Relaxed structures: Pmn21 WTe2(001) on Pa-3 PtAs2(100)

5 cells of WTe2(001) on 3 of PtAs2(100), with [010] along [010]; the film is strained by +2.9% and −4.5% in the plane and +1.0% along its normal. The learned potential PET-MAD placed the film on the substrate, for up to three pairs of terminations. DFT then relaxed up to 6 Å on each side of the interface, with the rest of the substrate held and the rest of the film rigid, and the same atoms of each slab alone.

The strained slab of Pmn21 WTe2(001) alone (40 Te and 20 W atoms), relaxed in r2SCAN+rVV10:
60
Lattice="5.9958 0 0 0 17.9873 0 0 0 25.6" pbc="T T F"
Te 4.127 0.06 7.109
Te 4.122 3.658 7.109
Te 4.124 7.252 7.116
Te 4.123 10.851 7.109
Te 4.128 14.447 7.101
Te 1.089 1.86 7.709
Te 1.087 5.454 7.712
Te 1.089 9.051 7.716
Te 1.089 12.649 7.703
Te 1.093 16.247 7.708
W 4.671 1.862 9.076
W 4.669 5.447 9.083
W 4.669 9.057 9.079
W 4.673 12.656 9.074
W 4.671 16.239 9.072
W 2.551 0.065 9.31
W 2.547 3.661 9.313
W 2.548 7.245 9.317
W 2.548 10.855 9.312
W 2.55 14.441 9.306
Te 0.135 0.058 10.663
Te 0.135 3.655 10.675
Te 0.132 7.253 10.67
Te 0.136 10.854 10.669
Te 0.137 14.448 10.666
Te 3.097 1.858 11.284
Te 3.093 5.453 11.291
Te 3.094 9.054 11.285
Te 3.099 12.652 11.284
Te 3.097 16.246 11.277
Te 5.931 1.857 14.319
Te 5.931 5.454 14.319
Te 5.931 9.052 14.319
Te 5.931 12.649 14.319
Te 5.931 16.246 14.319
Te 2.958 0.061 14.928
Te 2.958 3.659 14.928
Te 2.958 7.256 14.928
Te 2.958 10.854 14.928
Te 2.958 14.451 14.928
W 5.393 0.057 16.3
W 5.393 3.655 16.3
W 5.393 7.252 16.3
W 5.393 10.85 16.3
W 5.393 14.447 16.3
W 1.504 1.854 16.529
W 1.504 5.451 16.529
W 1.504 9.049 16.529
W 1.504 12.646 16.529
W 1.504 16.243 16.529
Te 3.928 1.852 17.911
Te 3.928 5.449 17.911
Te 3.928 9.047 17.911
Te 3.928 12.644 17.911
Te 3.928 16.242 17.911
Te 0.961 0.056 18.511
Te 0.961 3.653 18.511
Te 0.961 7.251 18.511
Te 0.961 10.848 18.511
Te 0.961 14.445 18.511
